Relaxed structures: Cmcm YBO3(100) on I-42d CuAlS2(110)

2 cells of YBO3(100) on 3 of CuAlS2(110), with [010] along [1-11]; the film is strained by +3.4% and −1.6% in the plane and −0.9% along its normal. The learned potential PET-MAD placed the film on the substrate, for up to three pairs of terminations. DFT then relaxed up to 6 Å on each side of the interface, with the rest of the substrate held and the rest of the film rigid, and the same atoms of each slab alone.

The interface (30 Al, 48 B, 30 Cu, 144 O, 60 S and 48 Y atoms), relaxed in r2SCAN+rVV10:
360
Lattice="6.4192 0 0 0.1767 18.2177 0 0 0 53.76" pbc="T T F"
S 5.421 5.329 7.009
S 3.34 11.401 7.009
S 1.259 17.474 7.009
S 3.221 2.352 7.382
S 1.14 8.424 7.382
S 5.478 14.497 7.382
Cu 2.865 0.174 7.92
Al 5.089 3.421 7.931
Cu 0.784 6.247 7.92
Al 3.008 9.493 7.931
Cu 5.122 12.319 7.92
Al 0.927 15.566 7.931
Cu 4.534 5.835 9.03
Cu 2.453 11.908 9.03
Cu 0.372 17.98 9.03
S 0.036 2.184 9.19
Al 2.129 3.019 9.211
S 4.375 8.257 9.19
Al 6.468 9.092 9.211
S 2.294 14.329 9.19
Al 4.387 15.164 9.211
S 2.254 5.283 9.282
S 0.174 11.355 9.282
S 4.512 17.428 9.282
Cu 5.379 3.022 11.037
Cu 3.298 9.095 11.037
Cu 1.218 15.167 11.037
Al 3.233 0.011 11.077
S 3.211 2.269 11.077
S 5.436 5.323 11.106
Al 1.153 6.083 11.077
S 1.13 8.342 11.077
S 3.356 11.396 11.106
Al 5.491 12.156 11.077
S 5.468 14.414 11.077
S 1.275 17.468 11.106
Al 0 0 12.95
Cu 2.169 3.036 12.95
S 2.205 5.334 12.925
Al 4.338 6.073 12.95
Cu 0.088 9.109 12.95
S 0.125 11.406 12.925
Al 2.257 12.145 12.95
Cu 4.427 15.181 12.95
S 4.463 17.479 12.925
S 6.427 2.257 12.974
S 4.346 8.33 12.974
S 2.265 14.402 12.974
Cu 3.21 0 14.815
S 3.246 2.297 14.84
Al 5.379 3.036 14.815
S 5.387 5.293 14.791
Cu 1.129 6.073 14.815
S 1.165 8.37 14.84
Al 3.298 9.109 14.815
S 3.306 11.366 14.791
Cu 5.467 12.145 14.815
S 5.503 14.442 14.84
Al 1.217 15.181 14.815
S 1.225 17.439 14.791
Cu 0 0 16.681
S 0.036 2.297 16.656
Al 2.169 3.036 16.681
S 2.177 5.293 16.706
Cu 4.338 6.073 16.681
S 4.375 8.37 16.656
Al 0.088 9.109 16.681
S 6.515 11.366 16.706
Cu 2.257 12.145 16.681
S 2.294 14.442 16.656
Al 4.427 15.181 16.681
S 4.434 17.439 16.706
Al 3.21 0 18.547
S 3.217 2.257 18.522
Cu 5.379 3.036 18.547
Al 1.129 6.073 18.547
S 1.137 8.33 18.522
Cu 3.298 9.109 18.547
Al 5.467 12.145 18.547
S 5.475 14.402 18.522
Cu 1.217 15.181 18.547
S 5.415 5.334 18.571
S 3.334 11.406 18.571
S 1.253 17.479 18.571
Cu 2.082 3.022 20.403
S 2.237 5.346 20.393
Al 4.361 6.131 20.384
S 4.374 8.383 20.383
S 0.123 11.377 20.407
Al 2.253 12.15 20.425
S 2.385 14.412 20.383
S 4.462 17.461 20.359
Al 6.591 18.193 20.415
S 6.317 2.232 20.476
Cu 4.546 15.172 20.46
Cu 0.162 9.064 20.557
Cu 3.137 0.179 22.099
S 5.581 5.25 22.089
Al 5.087 3.043 22.212
Al 3.291 9.182 22.214
S 5.791 14.287 22.163
S 1.265 17.43 22.247
S 3.226 11.436 22.338
Al 1.461 15.145 22.292
Cu 1.376 6.141 22.37
S 2.926 2.411 22.49
Cu 5.595 11.972 22.457
S 1.205 8.436 22.574
Cu 4.077 6.114 23.406
Cu 6.197 0.262 23.742
S 4.61 8.274 23.738
S 4.448 17.37 23.781
Cu 1.613 12.112 23.873
Al 4.871 15.209 23.941
S 2.653 14.435 24.092
S 5.979 2.446 24.196
Al 1.625 3.355 24.219
S 2.273 5.479 24.406
S 6.013 11.234 24.568
Al 0.464 9.07 24.726
O 5.777 14.585 25.37
O 1.957 3.007 25.93
O 1.841 9.595 25.929
O 6.358 7.759 26.009
O 1.918 0.505 26.112
Y 4.192 4.134 26.109
O 6.204 5.112 26.072
O 1.984 12.18 26.138
Y 4.06 13.081 26.138
Y 4 8.632 26.216
O 6.159 16.852 26.304
Y 4.11 17.778 26.326
B 5.753 15.519 26.53
B 2.253 1.766 26.643
B 5.945 6.396 26.608
B 2.229 10.877 26.637
O 4.45 6.471 26.75
O 3.755 1.872 26.782
O 3.715 10.791 26.78
O 4.254 15.457 26.782
O 6.425 15.044 27.776
Y 0.867 4.127 27.896
O 2.949 5.057 27.922
O 5.253 12.159 27.949
Y 0.944 17.817 27.885
O 1.576 1.891 27.98
B 4.539 1.857 28.043
O 5.268 3.133 28.026
O 0.147 6.413 27.978
B 3.607 6.364 27.979
O 2.864 7.632 28.007
Y 0.857 8.596 28.036
O 5.268 9.576 28.016
O 1.613 10.775 27.997
B 4.569 10.861 28.003
Y 0.944 13.043 28.021
O 5.191 0.568 28.091
O 2.896 14.118 28.096
B 3.562 15.434 28.061
O 2.883 16.732 28.143
O 3.668 1.861 29.248
O 4.432 6.364 29.21
O 3.745 10.882 29.235
O 4.491 15.428 29.235
B 5.984 15.358 29.224
B 5.925 6.354 29.337
B 2.176 1.849 29.357
B 2.262 10.849 29.36
O 6.438 16.642 29.749
Y 4.059 4.078 29.886
O 6.28 5.093 29.929
Y 4.087 8.607 29.917
O 1.884 12.115 29.947
Y 4.138 13.184 29.886
O 6.343 14.133 29.94
Y 4.165 17.728 29.889
O 1.813 0.585 29.977
O 1.832 3.122 29.959
O 6.276 7.617 29.973
O 1.917 9.598 29.994
O 5.017 0.52 31.609
O 5.038 3.044 31.611
O 3.046 5.068 31.611
O 3.071 7.59 31.61
O 5.106 9.629 31.609
O 5.126 12.152 31.611
O 3.135 14.177 31.611
O 3.159 16.699 31.61
Y 0.834 4.056 31.686
Y 0.878 8.61 31.681
Y 0.922 13.165 31.686
Y 0.966 17.719 31.681
B 5.387 1.779 32.231
B 2.7 6.331 32.231
B 5.475 10.888 32.231
B 2.788 15.44 32.231
O 0.459 1.777 32.352
O 1.208 6.334 32.353
O 0.547 10.886 32.352
O 1.297 15.442 32.353
O 1.997 0.488 33.585
B 1.299 1.775 33.585
O 4.753 1.778 33.585
O 2.019 3.056 33.585
Y 4.045 4.055 33.585
O 6.066 5.055 33.584
B 0.368 6.336 33.585
O 3.333 6.332 33.585
O 6.093 7.625 33.586
Y 4.086 8.61 33.585
O 2.085 9.597 33.585
B 1.388 10.884 33.585
O 4.841 10.887 33.585
O 2.107 12.165 33.585
Y 4.133 13.164 33.585
O 6.154 14.164 33.584
B 0.456 15.444 33.585
O 3.422 15.441 33.585
O 6.181 16.734 33.586
Y 4.175 17.719 33.585
O 0.459 1.777 34.818
O 1.208 6.333 34.818
O 0.547 10.886 34.818
O 1.296 15.441 34.818
B 5.386 1.778 34.939
B 2.699 6.331 34.939
B 5.475 10.887 34.939
B 2.787 15.44 34.939
Y 0.834 4.055 35.483
Y 0.878 8.611 35.491
Y 0.922 13.163 35.483
Y 0.966 17.72 35.491
O 5.017 0.52 35.561
O 5.038 3.042 35.56
O 3.048 5.068 35.559
O 3.07 7.59 35.562
O 5.105 9.629 35.561
O 5.126 12.151 35.56
O 3.136 14.177 35.559
O 3.158 16.699 35.562
O 1.808 0.52 37.212
O 1.829 3.044 37.214
O 6.256 5.068 37.214
O 6.28 7.59 37.212
O 1.896 9.629 37.212
O 1.917 12.152 37.214
O 6.344 14.177 37.214
O 6.369 16.699 37.212
Y 4.043 4.056 37.289
Y 4.088 8.61 37.284
Y 4.132 13.165 37.289
Y 4.176 17.719 37.284
B 2.177 1.779 37.834
B 5.909 6.331 37.834
B 2.265 10.888 37.834
B 5.998 15.44 37.834
O 3.668 1.777 37.955
O 4.418 6.334 37.956
O 3.756 10.886 37.955
O 4.506 15.442 37.956
O 5.206 0.488 39.188
O 1.543 1.778 39.188
B 4.509 1.775 39.188
O 5.228 3.056 39.188
Y 0.835 4.055 39.188
O 2.856 5.055 39.187
O 0.124 6.332 39.188
B 3.577 6.336 39.188
O 2.883 7.625 39.189
Y 0.877 8.61 39.188
O 5.294 9.597 39.188
O 1.631 10.887 39.188
B 4.597 10.884 39.188
O 5.316 12.165 39.188
Y 0.923 13.164 39.188
O 2.944 14.164 39.187
O 0.212 15.441 39.188
B 3.665 15.444 39.188
O 2.971 16.734 39.189
Y 0.965 17.719 39.188
O 3.668 1.777 40.421
O 4.417 6.333 40.421
O 3.756 10.886 40.421
O 4.505 15.441 40.421
B 2.177 1.778 40.542
B 5.909 6.331 40.542
B 2.265 10.887 40.542
B 5.997 15.44 40.542
Y 4.043 4.055 41.086
Y 4.087 8.611 41.093
Y 4.132 13.163 41.086
Y 4.176 17.72 41.093
O 1.807 0.52 41.164
O 1.828 3.042 41.163
O 6.257 5.068 41.161
O 6.279 7.59 41.165
O 1.896 9.629 41.164
O 1.916 12.151 41.163
O 6.346 14.177 41.161
O 6.368 16.699 41.165
O 5.027 0.52 42.822
O 5.048 3.046 42.83
O 3.039 5.065 42.829
O 3.061 7.59 42.825
Y 0.878 8.61 42.844
O 5.115 9.629 42.822
O 5.136 12.155 42.83
O 3.127 14.174 42.829
O 3.149 16.699 42.825
Y 0.967 17.719 42.844
Y 0.833 4.056 42.851
Y 0.922 13.165 42.851
B 5.376 1.778 43.449
B 2.709 6.331 43.449
B 5.465 10.887 43.449
B 2.798 15.44 43.449
O 0.469 1.776 43.571
O 1.198 6.331 43.571
O 0.557 10.885 43.571
O 1.286 15.44 43.571
O 2.001 0.47 44.755
B 1.33 1.775 44.755
O 4.787 1.775 44.829
O 2.022 3.075 44.755
O 6.062 5.042 44.757
B 0.338 6.338 44.757
O 3.301 6.334 44.827
O 6.092 7.648 44.756
O 2.089 9.579 44.755
B 1.419 10.884 44.755
O 4.875 10.884 44.829
O 2.11 12.184 44.755
O 6.15 14.151 44.757
B 0.426 15.447 44.757
O 3.389 15.443 44.827
O 6.18 16.757 44.756
Y 4.043 4.057 44.965
Y 4.088 8.61 44.985
Y 4.132 13.166 44.965
Y 4.176 17.719 44.985
O 0.608 1.776 46.061
O 1.062 6.335 46.062
O 0.697 10.885 46.061
O 1.15 15.444 46.062
B 5.463 1.784 46.193
B 2.624 6.329 46.191
B 5.551 10.893 46.193
B 2.713 15.438 46.191
Y 0.834 4.056 46.436
Y 0.881 8.614 46.44
Y 0.922 13.165 46.436
Y 0.969 17.723 46.44
O 5.216 3.087 46.742
O 2.873 5.026 46.74
O 5.305 12.196 46.742
O 2.961 14.134 46.74
O 5.192 0.489 46.756
O 2.896 7.624 46.754
O 5.281 9.598 46.756
O 2.985 16.733 46.754

The strained slab of Cmcm YBO3(100) alone (48 B, 144 O and 48 Y atoms), relaxed in r2SCAN+rVV10:
240
Lattice="6.4192 0 0 0.1767 18.2177 0 0 0 34.56" pbc="T T F"
O 1.989 0.49 6.918
O 2.013 3.093 6.931
O 6.089 5.026 6.931
O 6.113 7.629 6.918
O 2.078 9.599 6.917
O 2.102 12.202 6.931
O 6.177 14.135 6.931
O 6.201 16.737 6.918
Y 4.051 4.06 7.231
Y 4.096 8.614 7.228
Y 4.139 13.168 7.23
Y 4.184 17.723 7.228
B 2.258 1.788 7.48
B 5.844 6.331 7.479
B 2.347 10.896 7.479
B 5.932 15.44 7.48
O 3.819 1.781 7.621
O 4.283 6.338 7.621
O 3.907 10.889 7.621
O 4.371 15.447 7.621
Y 0.841 4.059 8.719
Y 0.886 8.614 8.698
Y 0.93 13.168 8.719
Y 0.974 17.723 8.698
O 1.579 1.779 8.847
O 0.103 6.339 8.846
O 1.668 10.888 8.846
O 0.192 15.448 8.847
O 5.215 0.47 8.917
B 4.545 1.778 8.916
O 5.239 3.077 8.916
O 2.862 5.043 8.916
B 3.556 6.341 8.916
O 2.888 7.65 8.917
O 5.303 9.579 8.917
B 4.634 10.887 8.916
O 5.328 12.186 8.916
O 2.95 14.152 8.916
B 3.645 15.45 8.916
O 2.976 16.758 8.917
O 3.686 1.782 10.103
O 4.416 6.336 10.103
O 3.774 10.891 10.103
O 4.504 15.445 10.103
B 2.169 1.783 10.223
B 5.933 6.336 10.223
B 2.258 10.892 10.223
B 6.021 15.444 10.223
O 1.823 0.521 10.846
O 1.843 3.053 10.838
Y 4.05 4.06 10.814
O 6.258 5.065 10.838
O 6.278 7.597 10.846
Y 4.095 8.614 10.822
O 1.912 9.63 10.845
O 1.932 12.162 10.838
Y 4.139 13.168 10.814
O 6.347 14.174 10.838
O 6.367 16.706 10.845
Y 4.184 17.723 10.822
O 5.025 0.524 12.503
O 5.045 3.047 12.505
O 3.054 5.072 12.504
O 3.078 7.594 12.503
O 5.113 9.632 12.503
O 5.134 12.156 12.505
O 3.142 14.18 12.504
O 3.166 16.703 12.503
Y 0.841 4.059 12.58
Y 0.885 8.614 12.575
Y 0.929 13.168 12.58
Y 0.974 17.723 12.575
B 5.394 1.783 13.124
B 2.707 6.335 13.125
B 5.482 10.892 13.124
B 2.795 15.444 13.125
O 0.466 1.781 13.246
O 1.216 6.337 13.246
O 0.554 10.89 13.246
O 1.304 15.446 13.246
O 2.004 0.492 14.479
B 1.307 1.779 14.479
O 4.76 1.782 14.478
O 2.026 3.06 14.479
Y 4.052 4.059 14.479
O 6.073 5.059 14.478
B 0.375 6.34 14.479
O 3.341 6.336 14.479
O 6.1 7.629 14.48
Y 4.094 8.614 14.479
O 2.092 9.601 14.479
B 1.395 10.888 14.479
O 4.848 10.891 14.478
O 2.114 12.169 14.479
Y 4.14 13.167 14.479
O 6.161 14.167 14.478
B 0.463 15.448 14.479
O 3.429 15.445 14.479
O 6.188 16.738 14.48
Y 4.182 17.723 14.479
O 0.466 1.781 15.711
O 1.215 6.336 15.711
O 0.554 10.89 15.711
O 1.303 15.445 15.711
B 5.394 1.782 15.833
B 2.706 6.335 15.833
B 5.482 10.891 15.833
B 2.795 15.444 15.833
Y 0.841 4.059 16.377
Y 0.885 8.614 16.384
Y 0.929 13.167 16.377
Y 0.973 17.723 16.384
O 5.024 0.524 16.455
O 5.045 3.046 16.453
O 3.055 5.072 16.452
O 3.077 7.594 16.456
O 5.113 9.632 16.455
O 5.133 12.155 16.453
O 3.143 14.18 16.452
O 3.166 16.703 16.456
O 1.815 0.524 18.106
O 1.836 3.047 18.108
O 6.263 5.072 18.107
O 6.288 7.594 18.106
O 1.903 9.632 18.106
O 1.924 12.156 18.108
O 6.352 14.18 18.107
O 6.376 16.703 18.106
Y 4.051 4.059 18.183
Y 4.095 8.614 18.178
Y 4.139 13.168 18.183
Y 4.183 17.723 18.178
B 2.184 1.783 18.727
B 5.917 6.335 18.728
B 2.273 10.892 18.727
B 6.005 15.444 18.728
O 3.676 1.781 18.849
O 4.425 6.337 18.849
O 3.764 10.89 18.849
O 4.513 15.446 18.849
O 5.213 0.492 20.082
O 1.55 1.782 20.081
B 4.516 1.779 20.082
O 5.235 3.06 20.082
Y 0.842 4.059 20.082
O 2.863 5.059 20.081
O 0.131 6.336 20.082
B 3.584 6.34 20.082
O 2.89 7.629 20.083
Y 0.884 8.614 20.082
O 5.302 9.601 20.082
O 1.639 10.891 20.081
B 4.605 10.888 20.082
O 5.324 12.169 20.082
Y 0.931 13.167 20.082
O 2.952 14.167 20.081
O 0.22 15.445 20.082
B 3.673 15.448 20.082
O 2.978 16.738 20.083
Y 0.972 17.723 20.082
O 3.676 1.781 21.314
O 4.424 6.336 21.314
O 3.764 10.89 21.314
O 4.513 15.445 21.314
B 2.184 1.782 21.436
B 5.916 6.335 21.436
B 2.272 10.891 21.436
B 6.004 15.444 21.436
Y 4.051 4.059 21.98
Y 4.095 8.614 21.987
Y 4.139 13.167 21.98
Y 4.183 17.723 21.987
O 1.815 0.524 22.058
O 1.835 3.046 22.056
O 6.265 5.072 22.055
O 6.287 7.594 22.058
O 1.903 9.632 22.058
O 1.924 12.155 22.056
O 6.353 14.18 22.055
O 6.375 16.703 22.058
O 5.034 0.524 23.716
O 5.055 3.05 23.724
Y 0.841 4.06 23.745
O 3.046 5.069 23.722
O 3.068 7.594 23.719
Y 0.886 8.614 23.738
O 5.122 9.633 23.716
O 5.143 12.159 23.724
Y 0.929 13.168 23.745
O 3.135 14.178 23.722
O 3.156 16.703 23.719
Y 0.974 17.722 23.738
B 5.384 1.782 24.343
B 2.717 6.335 24.343
B 5.472 10.89 24.343
B 2.805 15.443 24.343
O 0.476 1.78 24.464
O 1.205 6.335 24.465
O 0.565 10.889 24.464
O 1.293 15.444 24.465
O 2.008 0.474 25.649
B 1.338 1.779 25.649
O 2.029 3.079 25.649
O 6.099 7.652 25.65
O 2.097 9.583 25.649
B 1.426 10.888 25.649
O 2.118 12.188 25.649
O 6.187 16.761 25.65
O 4.794 1.779 25.723
O 6.069 5.046 25.651
B 0.345 6.342 25.651
O 3.308 6.338 25.721
O 4.882 10.887 25.723
O 6.157 14.155 25.651
O 3.397 15.447 25.721
B 0.433 15.451 25.651
Y 4.051 4.06 25.859
Y 4.095 8.614 25.879
Y 4.139 13.169 25.859
Y 4.184 17.723 25.879
O 0.616 1.78 26.955
O 1.069 6.339 26.956
O 0.704 10.889 26.955
O 1.157 15.448 26.956
B 5.47 1.788 27.087
B 2.632 6.332 27.085
B 5.558 10.897 27.087
B 2.72 15.441 27.085
Y 0.841 4.06 27.329
Y 0.888 8.618 27.333
Y 0.929 13.169 27.329
Y 0.976 17.727 27.333
O 5.2 0.493 27.65
O 5.224 3.091 27.635
O 2.88 5.029 27.634
O 2.903 7.628 27.648
O 5.288 9.602 27.65
O 5.312 12.2 27.635
O 2.968 14.138 27.634
O 2.992 16.736 27.648
